Relaxed point defects in BaLa2Fe2O7 (P42/mnm)

Each is one defect in a periodic cell, named by the atoms that it adds and removes. Nearby atoms may have rearranged, and its site needn't be the most stable one. Unless it was free, the lattice is the bulk crystal's, which may come from another functional.

One interstitial O atom (Ba4Fe8La8O29), relaxed in r2SCAN+U with the lattice free:
49
Lattice="5.6154 0.0074 0.0056 0.0074 5.6154 -0.0056 0.0203 -0.0203 20.804" pbc="T T T"
Fe 4.194 1.425 1.852
Fe 1.395 4.224 1.975
O 2.805 2.815 2.117
O 2.792 0.028 2.17
O 5.584 0.035 2.152
O 5.592 2.827 2.17
La 1.355 1.396 3.768
La 4.223 4.265 3.768
O 4.348 1.271 4.169
O 1.349 4.271 4.214
O 3.399 2.22 4.774
O 1.138 1.169 6.173
O 4.45 4.481 6.173
La 1.327 4.293 6.609
La 4.333 1.286 6.753
O 2.81 2.809 8.107
O 0.011 2.789 8.259
O 2.831 5.608 8.259
Fe 1.442 1.411 8.465
Fe 4.208 4.177 8.465
O 0.042 5.578 8.452
O 1.501 1.473 10.447
O 4.146 4.118 10.447
Ba 1.398 4.221 10.421
Ba 4.252 1.367 10.459
Fe 1.434 1.406 12.418
Fe 4.213 4.185 12.418
O 5.633 5.609 12.487
O 5.629 2.798 12.633
O 2.828 5.605 12.627
O 2.826 2.794 12.77
La 4.287 1.333 14.204
La 1.359 4.26 14.195
O 1.246 1.225 14.695
O 4.394 4.374 14.695
O 4.075 1.544 16.541
O 1.576 4.044 16.519
La 1.461 1.451 17.008
La 4.168 4.158 17.008
O 5.622 -0.003 18.487
O 2.81 -0.005 18.589
O 5.625 2.809 18.589
O 2.815 2.804 18.699
Fe 4.224 1.395 18.752
Fe 1.408 4.211 18.792
O 4.25 1.369 20.738
Ba 1.418 1.407 20.768
O 1.38 4.239 20.777
Ba 4.212 4.201 20.768
